Relaxed point defects in Ti5Si3 (P63/mcm)

Each is one defect in a periodic cell, named by the atoms that it adds and removes. Nearby atoms may have rearranged, and its site needn't be the most stable one. Unless it was free, the lattice is the bulk crystal's, which may come from another functional.

One interstitial N atom (NSi18Ti30), relaxed in r2SCAN with the lattice free:
49
Lattice="3.7168 -6.4377 -5.1092 -7.4336 0 -5.1092 3.7168 6.4377 -5.1092" pbc="T T T"
Ti -0.922 -1.602 -14.033
Ti 1.846 -0.004 -14.033
Ti -0.922 1.594 -14.033
Si -1.462 -2.537 -11.491
Ti 0.929 -1.612 -11.475
Ti -1.856 -0.004 -11.475
Si 2.925 -0.004 -11.491
Ti 0.929 1.604 -11.475
Si -1.462 2.529 -11.491
Ti 0.001 -4.267 -10.202
Ti -3.692 -2.136 -10.202
Ti 3.693 -2.136 -10.202
Ti -3.692 2.128 -10.202
Ti 3.693 2.128 -10.202
Ti 0.001 4.26 -10.202
Si -2.257 -3.915 -8.916
Si 1.463 -2.537 -8.913
Ti -0.928 -1.612 -8.93
Si -2.924 -0.004 -8.913
Ti 1.858 -0.004 -8.93
Si 4.516 -0.004 -8.916
Ti -0.928 1.604 -8.93
Si 1.463 2.529 -8.913
Si -2.257 3.907 -8.916
Ti 0.023 -4.309 -7.647
Ti 3.718 -2.176 -7.647
Ti -3.739 -2.137 -7.647
Ti -3.739 2.129 -7.647
Ti 3.718 2.168 -7.647
Ti 0.023 4.301 -7.647
Si -1.458 -2.531 -6.379
Ti 0.923 -1.602 -6.371
Ti -1.845 -0.004 -6.371
Si 2.919 -0.004 -6.379
Ti 0.923 1.594 -6.371
Si -1.458 2.523 -6.379
Si 2.235 -3.874 -6.32
Si -4.468 -0.004 -6.32
Si 2.235 3.866 -6.32
Si 1.483 -2.571 -3.865
Si -2.964 -0.004 -3.865
Si 1.483 2.564 -3.865
Ti -0.886 -1.539 -3.766
Ti 1.774 -0.004 -3.766
Ti -0.886 1.532 -3.766
N 0.001 -0.004 -2.538
Ti 0.887 -1.539 -1.311
Ti -1.772 -0.004 -1.311
Ti 0.887 1.532 -1.311
